Relaxed structures: Ag3Sn on amorphous ZrO2

The learned potential PET-MAD made the oxide and the electrode by melting and quenching. DFT then relaxed the atoms toward forces of 0.1 eV/Å.

A periodic stack of oxide and electrode (Ag47O84Sn15Zr42), relaxed in r2SCAN:
188
Lattice="10.5 0 0 0 10.5 0 0 0 26.6277" pbc="T T T"
Zr 3.311 2.591 0.08
Zr 0.991 5.977 0.243
O 7.922 7.664 0.649
Zr 9.296 9.369 0.558
Zr 9.944 2.394 0.804
Zr 6.664 1.077 0.918
O 0.382 4.247 1.081
O 0.129 7.768 1.078
O 4.908 8.162 1.132
O 0.132 0.407 1.191
O 3.402 0.56 1.203
O 5.162 2.762 1.157
O 7.908 2.84 1.347
Zr 6.643 4.466 1.699
O 7.595 9.891 1.691
O 4.777 5.68 1.764
O 2.519 2.741 2.024
O 2.476 8.853 2.043
O 2.015 6.098 2.113
Zr 1.777 0.281 2.441
Zr 7.001 8.004 2.351
Zr 3.733 7.27 2.657
O 7.516 5.966 2.759
O 5.848 0.944 2.919
O 10.393 2.496 2.917
Zr 1.265 4.129 3.12
Zr 0.66 7.63 3.086
Zr 4.307 2.445 3.205
O 8.814 8.099 3.358
O 5.897 3.835 3.529
O 10.415 5.723 3.491
O 0.524 9.652 3.629
O 5.4 7.839 3.784
O 8.551 0.698 4.006
O 2.865 0.981 4.034
O 3.165 4.103 4.098
O 2.394 7.421 4.276
Zr 8.745 6.245 4.546
Zr 6.584 0.659 4.833
Zr 9.532 2.388 4.865
O 8.527 4.278 4.923
O 0.833 3.524 5.079
Zr 9.506 9.689 5.05
O 4.994 2.086 5.162
O 10.348 7.652 5.319
Zr 6.415 3.948 5.446
O 7.493 9.271 5.459
O 6.908 6.233 5.568
O 5.06 10.002 5.744
O 7.502 2.225 5.778
Zr 5.783 7.976 5.829
Zr 3.312 0.565 5.973
O 10.157 0.835 6.004
Zr 2.726 4.003 6.099
Zr 1.963 7.595 6.23
O 3.998 7.485 6.438
O 4.784 4.466 6.535
O 2.101 9.598 6.469
O 2.759 2.208 6.935
O 1.917 5.651 6.865
Ag 10.035 0.658 8.499
Sn 5.649 5 8.547
Sn 7.183 0.391 8.553
Sn 9.86 8.079 8.676
Ag 4.184 7.32 8.768
Ag 6.901 7.987 8.967
Ag 4.913 2.132 9.209
Ag 8.599 5.713 9.157
Ag 1.229 5.88 9.234
Ag 10.485 3.396 9.286
Ag 7.567 3.117 9.365
Sn 4.623 9.847 9.785
Sn 2.135 1.229 9.975
Ag 1.867 8.482 10.145
Sn 3.385 4.3 10.223
Ag 8.408 9.326 10.903
Sn 9.395 1.611 11.154
Ag 6.582 1.15 11.322
Ag 10.061 6.997 11.415
Ag 4.443 7.09 11.482
Ag 8.886 4.384 11.654
Ag 6.101 4.074 11.803
Ag 7.256 6.738 11.798
Ag 1.127 4.494 11.951
Ag 4.01 2.177 12.06
Ag 3.144 9.929 12.237
Ag 0.331 9.547 12.374
Ag 5.935 9.207 12.502
Ag 1.344 1.709 12.753
Ag 1.956 7.253 12.787
Ag 3.717 4.898 13.027
Ag 8.263 0.214 13.407
Ag 9.638 2.915 14.023
Sn 6.134 2.084 14.079
Ag 7.595 4.908 14.15
Ag 10.43 5.609 14.213
Ag 5.623 6.946 14.284
Sn 8.536 7.98 14.253
Ag 3.614 8.817 14.746
Sn 3.466 1.054 14.758
Ag 1.973 3.469 14.937
Sn 0.142 0.338 14.996
Ag 0.731 8.142 15.259
Ag 6.361 9.711 15.319
Ag 5.078 4.378 15.444
Sn 2.746 6.176 15.392
Ag 8.182 1.373 15.955
Sn 9.009 4.175 16.564
Ag 6.799 5.987 17.138
Ag 4.844 8.021 17.149
Ag 0.484 2.031 17.308
Ag 3.472 2.507 17.296
Ag 1.12 4.853 17.347
Ag 9.634 6.913 17.265
Ag 2.785 10.238 17.26
Sn 6.348 2.947 17.526
Ag 0.094 9.659 17.72
Ag 5.595 0.233 17.819
Ag 3.961 5.381 17.773
Ag 2.008 7.589 17.861
Sn 7.551 8.549 18.204
Ag 8.491 0.714 18.521
O 6.509 3.446 19.646
O 4.511 5.382 20.011
O 5.36 0.384 20.228
O 8.313 5.409 20.239
O 6.973 8.259 20.342
O 3.31 2.209 20.358
Zr 6.434 6.286 20.386
O 0.97 7.308 20.424
O 1.782 4.875 20.507
Zr 10.343 5.619 20.547
O 8.013 1.401 20.655
Zr 4.851 3.424 20.837
O 10.177 3.456 20.769
Zr 0.689 9.341 20.798
Zr 3.01 6.63 20.938
Zr 8.12 3.352 21.033
O 2.851 8.877 21.002
O 1.373 0.712 21.085
Zr 3.602 0.22 21.199
Zr 7.011 10.251 21.18
O 9.221 9.432 21.319
Zr 1.632 2.953 21.398
O 5 7.144 21.673
O 6.399 4.711 21.878
O 3.408 4.057 22.193
O 5.635 2.395 22.506
O 10.055 5.77 22.467
O 5.307 9.983 22.627
O 2.689 6.603 22.897
O 0.688 8.789 22.941
O 3.117 1.066 23.009
O 8.485 3.188 23.052
O 7.681 0.226 23.222
Zr 9.175 9.283 23.345
O 1.2 3.308 23.421
Zr 5.389 8.014 23.424
O 7.479 7.995 23.429
Zr 6.149 4.096 23.865
O 10.152 0.557 24.017
Zr 2.854 4.658 24.029
Zr 5.045 1.109 24.138
Zr 9.807 4.716 24.161
O 7.765 5.303 24.181
O 4.761 5.619 24.251
Zr 1.924 7.917 24.317
O 3.751 8.818 24.353
Zr 1.592 0.957 24.497
Zr 8.485 1.699 24.471
O 4.201 3.102 24.692
O 1.225 5.836 24.754
O 6.592 2.322 24.985
O 9.243 8.618 25.308
O 3.482 0.878 25.444
Zr 7.823 6.955 25.39
O 5.835 7.59 25.397
O 9.534 3.123 25.491
O 1.639 9.657 25.496
O 9.588 5.91 25.842
O 5.633 0.057 26.104
O 1.377 2.141 26.106
O 2.79 7.353 26.248
O 3.011 4.694 26.279
O 8.522 0.8 26.408
Zr 4.646 6.22 26.41
O 6.488 5.243 26.456
Zr 3.676 9.487 26.554

A periodic stack of oxide and electrode (Ag47O84Sn15Zr42), relaxed in r2SCAN:
188
Lattice="10.5 0 0 0 10.5 0 0 0 27.2807" pbc="T T T"
Zr 1.878 2.957 0.176
Zr 6.476 5.484 0.294
O 5.649 9.474 0.292
Zr 6.896 0.766 0.366
O 2.773 1.074 0.518
Zr 9.122 3.08 0.553
O 0.385 4.384 0.845
O 2.51 6.207 1.256
O 10.303 7.018 1.33
Zr 8.766 8.573 1.369
O 10.485 1.906 1.486
O 8.351 4.896 1.463
O 7.47 2.506 1.592
Zr 1.721 8.223 1.684
O 5.446 0.948 1.983
O 3.086 3.181 1.991
O 5.574 4.843 2.007
O 0.082 9.451 2.048
O 8.114 10.439 2.203
O 3.157 9.584 2.37
Zr 3.526 1.21 2.51
O 7.666 7.529 2.6
Zr 3.508 5.077 2.676
Zr 10.287 5.438 2.676
Zr 10.117 0.686 3.029
Zr 7.15 4.011 3.088
O 1.599 1.158 3.533
O 2.035 7.595 3.577
Zr 6.744 0.602 3.744
O 1.494 4.795 3.651
O 4.442 6.668 3.687
O 5.712 9.3 3.663
O 5.94 2.667 3.903
O 9.053 4.391 3.904
O 8.601 1.736 4.021
Zr 3.851 8.688 4.173
O 10.046 6.788 4.269
Zr 6.907 7.805 4.431
O 3.966 0.691 4.522
O 3.846 4.156 4.573
O 6.822 5.589 4.635
O 7.953 9.549 4.747
O 10.425 10.445 5.124
Zr 1.923 0.71 5.462
Zr 1.219 7.183 5.458
Zr 1.822 4.041 5.559
Zr 4.794 5.763 5.643
O 2.461 9.167 5.591
O 0.455 2.479 5.729
Zr 4.995 2.487 5.736
Zr 8.852 5.49 5.697
O 6.652 1.262 5.813
O 5.19 7.777 5.799
Zr 8.949 1.988 6.012
O 2.786 5.99 6.08
O 2.944 2.366 6.224
O 0.336 5.314 6.223
O 8.129 7.372 6.161
Zr 9.174 9.241 6.325
O 8.401 3.764 6.593
O 5.422 4.165 6.683
O 0.271 8.195 6.865
O 8.837 0.443 7.333
Ag 4.796 8.694 8.209
Ag 2.014 9.446 8.232
Ag 6.59 0.476 8.341
Ag 3.971 1.062 8.564
Sn 1.249 1.521 9.15
Ag 5.827 3.212 9.124
Sn 3.01 3.98 9.235
Ag 9.445 10.442 9.65
Ag 7.634 5.58 9.812
Sn 2.249 6.916 9.773
Ag 9.826 7.598 9.844
Ag 7.194 8.52 9.758
Ag 0.121 4.861 9.878
Ag 5.071 6.635 10.234
Sn 8.609 2.946 10.372
Ag 4.418 9.921 10.724
Ag 1.506 9.499 10.968
Ag 7.077 0.625 11.124
Sn 3.256 2.047 11.518
Ag 0.315 1.421 11.881
Ag 6.219 3.466 11.871
Ag 2.392 4.857 11.91
Ag 9.169 9.367 12.18
Ag 0.63 7.129 12.368
Ag 3.397 7.796 12.44
Ag 6.257 8.703 12.457
Ag 8.335 6.66 12.585
Ag 10.098 4.302 12.697
Sn 5.517 6.002 12.989
Ag 5.285 0.931 13.246
Ag 8.352 2.14 13.197
Ag 2.509 10.396 13.481
Ag 1.831 2.718 13.967
Ag 4.618 3.598 14.271
Ag 7.57 4.646 14.452
Ag 7.529 10.186 14.454
Ag 10.362 0.563 14.553
Sn 1.508 5.567 14.62
Sn 9.831 8.256 14.716
Ag 4.702 9.028 14.789
Ag 6.948 7.369 15.279
Ag 4.159 6.232 15.465
Sn 9.897 3.255 15.619
Ag 3.908 1.264 15.718
Ag 7.002 2.237 15.734
Sn 2.196 8.918 15.988
Ag 2.847 3.86 16.514
Sn 9.459 6.06 16.648
Sn 8.964 0.023 16.973
Ag 6.165 10.391 17.02
Ag 1.082 1.19 17.088
Ag 6.598 5.224 17.228
Ag 1.922 6.36 17.465
Sn 4.95 7.903 17.61
Ag 5.28 2.742 17.796
Ag 7.838 8.012 17.939
Ag 0.146 8.485 17.965
Ag 0.447 3.897 18.148
Ag 3.518 10.41 18.16
Ag 8.015 2.958 18.431
Sn 4.174 5.292 18.823
Sn 2.762 2.431 18.922
O 0.478 5.045 20.243
O 7.53 8.502 20.219
O 4.026 9.551 20.265
O 1.058 8.117 20.709
O 8.361 3.238 20.888
Zr 2.002 6.182 20.905
O 5.349 2.891 20.969
Zr 9.396 8.271 20.959
Zr 5.819 9.009 21.124
O 9.396 10.216 21.259
O 8.704 6.25 21.618
Zr 9.711 4.472 21.667
Zr 2.55 9.385 21.661
Zr 3.624 2.727 21.866
O 2.771 4.558 21.982
O 3.22 7.399 22.025
O 6.631 0.06 22.139
O 2.478 1.008 22.11
Zr 6.845 2.996 22.291
O 6.039 7.388 22.309
O 0.821 6.096 22.803
O 4.368 9.455 22.84
O 9.283 8.413 23.029
Zr 8.606 10.388 23.071
O 0.309 3.36 23.2
O 5.12 2.131 23.426
O 8.413 4.222 23.364
O 5.975 4.542 23.362
Zr 7.594 6.161 23.409
O 1.35 9.512 23.384
O 7.724 1.762 23.706
Zr 4.458 7.461 23.749
Zr 1.774 4.637 23.917
Zr 1.628 1.095 24.041
O 2.897 2.921 23.961
Zr 5.494 0.212 24.09
O 10.072 0.853 24.1
Zr 0.528 7.769 24.253
O 3.797 5.477 24.548
O 7.2 9.645 24.529
Zr 9.268 2.719 24.709
O 9.15 6.488 24.686
O 6.293 6.872 24.775
O 2.588 7.567 24.757
Zr 4.805 3.694 24.916
O 3.146 0.411 25.069
O 4.825 8.948 25.233
O 1.151 5.609 25.629
O 0.828 2.465 25.762
O 5.516 1.067 26.071
O 9.118 4.246 26.106
O 0.085 8.009 26.149
Zr 6.666 8.42 26.11
O 6.189 4.059 26.29
O 8.399 1.785 26.47
Zr 3.048 6.402 26.461
O 3.27 4.075 26.558
Zr 9.855 6.118 26.602
Zr 3.848 10.098 26.802
O 5 6.678 27.035
O 8.093 9.626 27.063
O 7.891 7.008 27.166
O 2.728 8.435 27.217

A periodic stack of oxide and electrode (Ag47O84Sn15Zr42), relaxed in r2SCAN:
188
Lattice="10.5 0 0 0 10.5 0 0 0 27.1184" pbc="T T T"
Zr 7.452 9.213 0.127
Zr 3.893 3.771 0.198
Zr 7.337 1.836 0.311
O 5.633 4.959 0.327
O 9.106 3.173 0.418
O 1.496 7.825 0.46
O 0.642 0.52 0.843
O 2.525 5.135 0.805
O 9.531 8.664 0.942
O 5.908 0.021 1.19
O 8.45 0.368 1.153
O 3.082 10.064 1.179
Zr 5.95 6.56 1.575
O 7.967 5.487 1.665
O 4.482 7.928 1.705
O 0.976 3.021 1.76
Zr 2.352 1.385 2.103
O 7.095 2.819 2.078
O 10.474 5.495 2.118
O 7.12 8.243 2.105
O 3.792 3.111 2.209
Zr 2.32 8.4 2.221
Zr 9.21 7.106 2.37
Zr 9.868 10.449 2.538
Zr 9.161 3.697 2.641
Zr 1.878 4.573 2.949
Zr 5.395 9.406 3.049
Zr 5.537 2.116 3.129
O 1.508 10.276 3.118
O 4.065 0.641 3.249
O 2.402 6.555 3.175
O 0.291 8.207 3.198
O 9.705 1.786 3.363
O 5.731 5.994 3.44
O 6.535 0.491 3.868
O 3.604 8.751 4.017
O 2.1 2.128 4.178
O 0.196 4.142 4.216
O 8.942 9.711 4.16
O 8.096 4.077 4.31
O 8.652 6.835 4.339
O 5.483 3.146 4.732
O 2.87 4.733 4.827
O 6.267 8.644 4.827
Zr 2.624 10.472 4.967
Zr 6.357 6.654 5.153
Zr 2.763 6.867 5.173
Zr 10.401 8.601 5.329
Zr 0.369 2.307 5.433
O 0.59 0.292 5.601
Zr 9.472 5.275 5.567
Zr 7.535 10.112 5.566
O 0.559 6.581 5.681
O 1.932 8.681 5.846
Zr 3.644 3.144 6.007
O 4.552 6.698 6.015
O 3.808 1.092 6.088
Zr 7.019 3.339 6.158
O 7.488 1.41 6.407
O 7.477 5.465 6.413
O 9.39 3.432 6.478
O 8.874 8.902 6.553
O 1.742 2.957 6.726
O 5.257 3.601 7.116
Ag 4.174 0.213 8.2
Ag 4.293 7.82 8.34
Ag 7.201 6.738 8.466
Ag 6.508 9.355 8.794
Ag 2.002 3.767 8.951
Ag 9.457 8.976 8.975
Ag 8.014 1.091 9.096
Ag 9.761 3.29 9.162
Ag 9.97 6.038 9.283
Ag 1.853 9.247 9.276
Sn 2.286 6.379 9.692
Sn 5.417 2.327 9.912
Sn 7.471 4.742 10.285
Ag 10.498 0.704 10.364
Ag 2.768 1.466 10.357
Ag 4.369 9.439 10.71
Ag 5.207 6.499 10.834
Ag 7.723 7.886 10.917
Ag 0.254 7.762 11.383
Sn 7.02 0.109 11.644
Ag 0.83 3.279 11.553
Ag 3.407 4.468 11.605
Ag 8.717 2.471 11.693
Ag 2.974 7.386 12.293
Sn 1.899 10.049 12.251
Ag 6.041 3.729 12.543
Ag 4.543 1.217 12.637
Sn 8.405 6.017 12.861
Ag 5.764 8.444 12.993
Ag 8.849 8.893 13.213
Ag 1.011 5.607 13.27
Ag 10.406 0.817 13.777
Ag 4.827 5.89 13.808
Sn 2.427 3.07 13.93
Sn 7.54 1.787 14.128
Ag 9.733 3.656 14.199
Ag 0.877 8.397 14.308
Ag 2.831 0.48 14.833
Sn 3.716 8.39 15.048
Ag 5.016 2.786 15.125
Ag 5.744 10.329 15.143
Ag 7.114 4.816 15.153
Ag 9.714 6.291 15.417
Ag 7.149 7.614 15.4
Sn 8.678 9.928 15.766
Ag 0.863 2.21 16.106
Ag 1.966 6.522 16.13
Ag 4.925 6.371 16.659
Sn 3.093 4.106 16.82
Sn 8.721 2.952 16.955
Ag 10.442 8.126 17.38
Ag 6.779 1.037 17.54
Ag 3.968 1.501 17.637
Ag 5.896 3.872 17.631
Ag 0.309 4.834 17.696
Ag 4.861 9.323 17.719
Sn 8.066 5.886 17.818
Ag 9.941 0.534 17.995
Ag 7.644 8.934 18.228
Sn 2.014 9.84 18.344
Sn 1.481 2.39 18.914
Ag 5.974 7.051 19.206
O 1.375 5.996 19.93
O 3.948 4.072 20.384
O 4.13 7.371 20.613
O 2.139 9.608 20.578
O 4.583 0.929 20.684
O 6.803 3.12 20.815
O 9.609 8.015 20.818
Zr 4.214 9.454 20.777
Zr 3.081 5.756 20.984
O 10.448 0.985 21.242
O 9.519 4.42 21.251
Zr 4.902 2.701 21.397
Zr 0.065 6.209 21.362
Zr 0.331 9.591 21.486
Zr 0.172 2.808 21.945
Zr 7.778 8.076 21.933
O 5.995 9.098 21.899
O 6.795 6.089 22.017
Zr 7.708 4.096 22.146
O 1.398 4.611 22.29
O 1.577 7.32 22.306
O 8.822 9.716 22.756
O 3.881 5.32 22.886
O 3.626 9.725 22.892
O 9.213 6.74 23.024
O 8.922 2.534 23.093
O 3.795 2.382 23.181
O 6.016 3.79 23.257
O 1.1 9.796 23.321
O 6.579 0.912 23.534
O 1.332 2.314 23.559
Zr 5.661 6.068 23.683
Zr 2.514 0.663 23.915
O 7.008 7.984 23.926
Zr 5.475 9.474 23.939
Zr 2.524 4.126 23.987
Zr 2.287 7.991 24.039
Zr 8.57 0.662 24.144
O 4.381 7.646 24.122
Zr 5.58 2.392 24.721
O 7.325 5.577 24.805
O 4.375 0.654 24.898
O 2.321 6.076 24.94
Zr 8.792 7.202 24.922
O 0.463 7.734 25.218
O 4.169 3.9 25.288
O 10.29 0.947 25.527
O 2.32 9.753 25.532
O 8.915 9.178 25.59
O 7.219 3.162 25.781
O 1.245 3.927 25.777
O 7.36 0.526 25.871
O 5.57 9.162 26.074
O 9.613 5.739 26.22
Zr 0.322 9.469 26.465
Zr 1.141 6.017 26.564
Zr 7.764 4.921 26.726
O 7.384 7.167 26.83
Zr 4.356 0.06 26.887
O 5.242 2.049 26.93
Zr 0.493 2.391 26.874
O 2.654 1.98 27.098

A periodic stack of oxide and electrode (Ag47O84Sn15Zr42), relaxed in r2SCAN:
188
Lattice="10.5 0 0 0 10.5 0 0 0 27.1764" pbc="T T T"
O 5.758 4.074 0.104
Zr 6.918 8.947 0.122
Zr 3.335 9.847 0.148
O 7.78 0.279 0.214
O 8.309 3.388 0.24
Zr 7.369 5.533 0.205
Zr 6.441 2.055 0.359
Zr 3.862 6.207 0.512
O 1.869 6.324 0.657
O 10.076 1.562 1.002
O 7.97 7.528 1.215
O 0.245 4.026 1.314
O 2.289 0.473 1.378
O 3.53 8.208 1.357
O 10.18 9.325 1.368
O 3.121 4.372 1.736
O 4.921 1.656 1.756
O 10.399 6.784 1.992
O 5.798 9.341 1.978
Zr 8.996 3.203 2.248
O 7.695 4.89 2.165
O 5.164 6.336 2.151
O 7.344 2.004 2.254
Zr 0.625 0.463 2.491
Zr 1.327 5.348 2.468
Zr 3.573 2.691 2.844
Zr 9.157 8.101 2.968
Zr 6.343 0.451 3.2
Zr 4.472 8.122 3.189
O 8.16 9.899 3.358
O 1.877 1.791 3.612
O 9.815 1.767 3.578
Zr 6.364 5.425 3.564
O 2.596 6.782 3.587
O 9.977 4.371 3.749
O 4.919 3.939 3.885
O 0.18 9.57 4.019
O 7.678 7.005 4.1
O 2.153 4.231 4.277
O 4.699 1.382 4.376
O 3.159 9.227 4.399
O 5.712 9.352 4.529
O 10.238 7.058 4.638
O 5.118 6.691 4.803
O 7.289 1.39 4.95
Zr 0.521 2.938 4.901
Zr 1.528 8.045 4.966
Zr 9.013 0.329 5.114
O 7.291 4.287 5.054
Zr 3.468 5.433 5.302
Zr 5.764 2.791 5.545
Zr 9.055 5.533 5.46
Zr 6.817 7.982 5.933
Zr 4.372 10.195 5.946
O 10.327 1.484 6.074
O 2.324 6.695 6.234
O 8.217 9.366 6.225
O 10.345 4.323 6.331
O 4.365 4.033 6.455
O 7.899 6.508 6.746
O 5.272 1.292 6.909
O 5.274 8.756 6.96
Sn 1.52 9.624 7.551
Ag 2.979 3.169 8.167
Ag 0.128 3.888 8.545
Ag 8.631 10.068 8.499
Sn 6.056 1.199 9.056
Ag 3.522 10.449 9.138
Ag 0.984 1.342 9.205
Ag 2.778 7.679 9.286
Ag 5.941 8.889 9.358
Sn 8.274 7.243 9.535
Ag 8.748 2.093 9.861
Ag 0.348 6.217 10.044
Ag 0.291 9.045 9.978
Ag 5.707 6.216 10.237
Sn 3.129 5.086 10.349
Ag 3.63 2.302 10.661
Ag 6.254 3.473 10.671
Ag 7.995 10.042 11.244
Ag 0.323 3.554 11.324
Ag 8.383 5.118 11.481
Ag 4.889 10.281 11.581
Ag 10.477 0.778 11.825
Ag 3.942 7.55 11.901
Ag 9.513 7.71 12.279
Ag 8.147 2.308 12.621
Ag 1.571 6.201 12.575
Sn 6.695 7.728 12.557
Sn 1.549 9.005 12.559
Ag 2.601 1.099 12.945
Ag 5.253 2.192 13.02
Ag 2.982 3.905 12.951
Ag 5.892 5.06 13.085
Ag 6.698 10.362 13.697
Sn 9.918 5.017 13.883
Ag 3.894 9.178 14.131
Ag 9.407 9.897 14.198
Ag 10.443 2.112 14.286
Ag 8.199 7.091 14.87
Ag 0.624 7.733 14.923
Sn 4.332 6.523 15.292
Ag 1.516 10.396 15.257
Ag 1.842 5.29 15.365
Sn 2.475 2.649 15.496
Sn 6.001 3.389 15.474
Ag 4.675 0.88 15.63
Ag 6.05 8.674 15.866
Sn 7.695 0.948 16.005
Sn 9.031 3.587 16.344
Ag 6.963 5.527 16.954
Ag 9.933 6.174 17.074
Ag 3.352 9.266 17.068
Ag 0.281 1.444 17.267
Ag 3.995 4.522 17.393
Ag 0.29 8.984 17.479
Sn 2.136 6.832 17.751
Ag 7.943 8.004 17.782
Ag 1.198 4.05 17.952
Sn 3.175 1.489 18.109
Ag 5.824 2.587 18.248
Ag 5.099 7.272 18.174
Ag 5.755 10.206 18.227
Sn 8.664 10.497 18.561
O 6.872 2.435 20.579
O 0.319 3.191 20.602
O 5.152 7.379 20.561
O 0.228 10.127 20.615
O 7.499 5.801 20.75
O 5.391 10.332 20.931
O 2.655 1.373 20.989
O 10.459 6.745 20.995
Zr 7.212 0.511 21.193
O 2.661 8.28 21.229
O 4.606 4.438 21.26
Zr 0.482 1.426 21.508
Zr 6.657 4.122 21.502
Zr 10.488 4.897 21.633
Zr 6.87 7.393 21.616
Zr 0.628 8.543 21.638
Zr 3.747 6.509 21.656
O 7.996 9.105 21.86
Zr 3.602 10.176 21.861
Zr 3.225 3.091 22.004
O 2.145 4.992 21.989
O 9.047 1.385 22.218
O 8.596 4.256 22.579
O 5.429 6.511 22.938
O 1.759 10.027 22.921
O 1.411 2.476 23.07
O 3.99 1.386 23.2
O 6.838 0.489 23.316
O 6.296 3.354 23.349
O 7.926 7.125 23.538
O 0.173 5.397 23.602
O 2.984 7.073 23.589
O 10.356 8.603 23.569
O 4.449 9.245 23.56
Zr 8.107 2.193 23.884
O 3.506 3.849 23.913
Zr 8.401 9.206 23.994
Zr 2.041 5.391 24.402
Zr 8.762 5.49 24.392
Zr 1.943 8.772 24.617
Zr 5.209 0.418 24.72
Zr 5.036 7.46 24.794
O 8.985 0.486 24.855
Zr 2.375 2.045 24.875
O 9.245 3.438 24.967
Zr 5.276 3.872 25.139
O 6.502 9.008 25.107
O 2.979 0.074 25.347
O 6.953 5.17 25.294
O 1.147 6.939 25.436
O 6.639 2.021 25.453
O 4.053 5.599 25.65
O 1.587 3.877 25.744
O 4.213 2.243 25.82
O 0.679 1.477 25.901
O 3.553 8.165 25.96
O 8.938 8.655 26.121
O 9.27 5.851 26.44
O 1.07 9.249 26.453
Zr 9.81 0.025 26.717
Zr 10.37 3.206 26.655
O 5.872 7.076 26.804
O 5.227 10.446 26.792
Zr 0.078 7.43 27.17

A periodic stack of oxide and electrode (Ag47O84Sn15Zr42), relaxed in r2SCAN:
188
Lattice="10.5 0 0 0 10.5 0 0 0 26.9945" pbc="T T T"
Zr 2.085 2.725 0.092
Zr 2.037 8.402 0.091
Zr 9.739 0.548 0.302
O 0.444 9.475 0.324
Zr 7.534 3.171 0.585
O 3.379 4.298 0.606
Zr 9.871 5.83 0.592
O 1.081 6.782 0.968
O 3.746 6.794 0.967
O 3.355 1.456 1.132
O 5.905 9.905 1.11
O 0.855 4.175 1.193
O 6.361 7.327 1.325
O 0.76 1.6 1.491
O 3.134 9.361 1.473
O 6.031 4.605 1.577
O 6.072 1.979 1.652
O 8.732 4.505 1.743
O 8.628 1.762 1.836
O 8.619 9.672 1.764
Zr 2.403 5.49 1.996
O 9.183 6.968 2.188
Zr 4.659 8.196 2.299
Zr 7.117 0.287 2.595
Zr 2.32 0.557 2.645
Zr 7.38 6.077 2.719
Zr 10.261 2.913 2.845
Zr 5.427 3.356 3.228
O 3.608 4.514 3.348
O 0.833 9.589 3.302
O 2.985 7.143 3.403
Zr 9.537 8.591 3.388
O 3.926 1.947 3.656
O 0.594 4.602 3.696
O 5.58 6.87 3.656
O 5.748 9.464 3.664
O 1.404 1.985 3.944
O 7.061 4.445 3.993
O 3.296 9.986 4.064
O 6.391 1.588 4.21
O 7.996 7.358 4.306
O 8.239 9.938 4.372
O 9.389 2 4.543
O 0.316 7.353 4.712
Zr 1.991 8.6 4.946
Zr 4.154 6.14 5.02
Zr 4.652 0.595 5.088
Zr 2.85 3.286 5.12
Zr 6.506 8.29 5.234
O 4.91 4.066 5.328
Zr 0.312 5.401 5.53
O 2.438 5.33 5.683
O 3.868 8.031 5.733
Zr 7.846 1.117 5.807
Zr 0.443 1.387 5.876
O 8.95 4.968 5.978
O 1.321 10.092 6.025
Zr 7.004 4.577 6.111
O 6.018 6.469 6.13
O 3.449 1.689 6.191
O 1.06 3.274 6.218
O 6.229 10.225 6.2
O 7.064 2.698 6.69
O 9.396 0.935 7.006
Sn 0.326 7.31 8.069
Ag 5.267 7.257 8.433
Ag 8.143 7.682 8.358
Ag 6.431 9.835 8.653
Sn 4.316 4.519 8.822
Sn 0.946 4.573 9.102
Ag 5.133 1.903 9.446
Ag 8.045 1.641 9.451
Sn 7.313 5.181 9.463
Ag 2.825 6.7 9.673
Sn 1.478 9.407 9.664
Ag 0.276 1.286 10.214
Ag 4.166 9.171 10.266
Ag 2.685 2.763 10.408
Ag 8.947 9.536 10.41
Ag 9.486 3.664 10.848
Ag 6.667 7.832 10.851
Sn 0.005 6.898 11.053
Sn 6.298 0.219 11.32
Ag 4.937 5.577 11.425
Ag 6.684 3.198 11.546
Ag 2.066 5.079 11.989
Ag 2.785 0.404 12.07
Ag 8.114 5.722 12.116
Ag 2.804 7.824 12.316
Ag 8.85 1.372 12.506
Ag 0.257 9.605 12.532
Ag 0.977 2.553 12.631
Ag 3.998 3.165 12.84
Ag 7.866 9.382 13.284
Sn 6.14 7.049 13.604
Ag 4.812 9.519 13.628
Ag 6.038 1.484 13.874
Ag 3.781 5.714 14.196
Sn 6.672 4.112 14.287
Sn 0.91 6.416 14.399
Sn 9.581 3.428 14.565
Ag 3.307 1.162 14.713
Ag 2.104 9.163 14.657
Ag 0.447 0.887 14.805
Ag 2.017 3.713 14.989
Ag 8.569 6.202 15.038
Ag 9.844 8.72 15.118
Ag 8.277 0.662 15.6
Ag 7.123 8.536 15.895
Sn 4.179 8.094 16.153
Ag 4.589 3.102 16.268
Ag 5.877 5.827 16.326
Ag 5.465 0.27 16.413
Ag 0.131 5.086 16.832
Ag 1.937 1.831 17.1
Sn 3.029 5.437 17.105
Ag 1.395 7.747 17.057
Sn 9.665 2.455 17.439
Ag 0.101 10.205 17.451
Ag 6.908 2.266 17.928
Ag 8.044 4.955 17.972
Ag 7.741 10.044 18.188
Ag 6.692 7.413 18.423
Sn 9.508 7.572 18.409
Ag 4.297 1.694 18.694
Ag 5.3 4.42 18.69
O 2.436 0.884 20.128
O 10.222 7.011 20.481
O 3.001 7.82 20.541
O 1.82 4.611 20.695
O 4.846 5.274 20.874
O 6.908 7.285 20.854
O 7.388 1.37 20.97
O 10.354 2.855 20.981
O 5.003 10.227 20.964
Zr 1.829 2.465 21.139
O 8.481 4.589 21.052
Zr 2.972 9.669 21.158
Zr 10.382 5.185 21.417
Zr 3.106 6.012 21.42
Zr 6.693 5.462 21.583
Zr 6.361 8.925 21.811
O 3.727 2.617 21.901
Zr 8.559 2.593 21.895
O 1.054 9.793 21.94
Zr 5.568 1.542 21.956
Zr 10.24 8.242 22.103
O 8.468 9.17 22.111
O 6.546 3.377 22.265
O 1.371 6.787 22.571
O 4.941 7.927 22.833
O 9.351 6.537 23.013
O 6.562 0.06 23.149
O 1.636 1.932 23.24
O 0.359 4.309 23.176
O 3.262 9.941 23.181
O 3.071 5.019 23.279
O 9.433 1.318 23.432
O 6.686 5.621 23.591
O 5.165 2.129 23.885
O 8.465 3.581 23.95
Zr 3.364 3.077 23.986
Zr 8.381 10.089 24.021
O 10.318 9.182 24.122
Zr 1.411 10.48 24.05
Zr 1.436 5.756 24.341
Zr 6.462 3.638 24.445
O 7.547 8.247 24.564
Zr 4.182 8.528 24.609
Zr 10.261 2.889 24.657
Zr 8.277 6.318 24.71
O 4.681 4.393 25.225
O 1.685 3.789 25.306
O 2.618 7.126 25.332
O 10.165 5.533 25.535
O 2.572 9.623 25.536
O 5.327 9.86 25.649
O 0.647 1.217 25.697
O 3.438 1.898 25.721
O 5.435 7.289 25.858
O 6.42 2.237 26.119
O 7.166 4.814 26.147
O 8.228 10.301 26.102
O 9.233 2.665 26.479
O 8.48 7.131 26.649
Zr 6.959 8.581 26.662
Zr 4.97 0.998 26.812
Zr 5.061 5.518 26.851
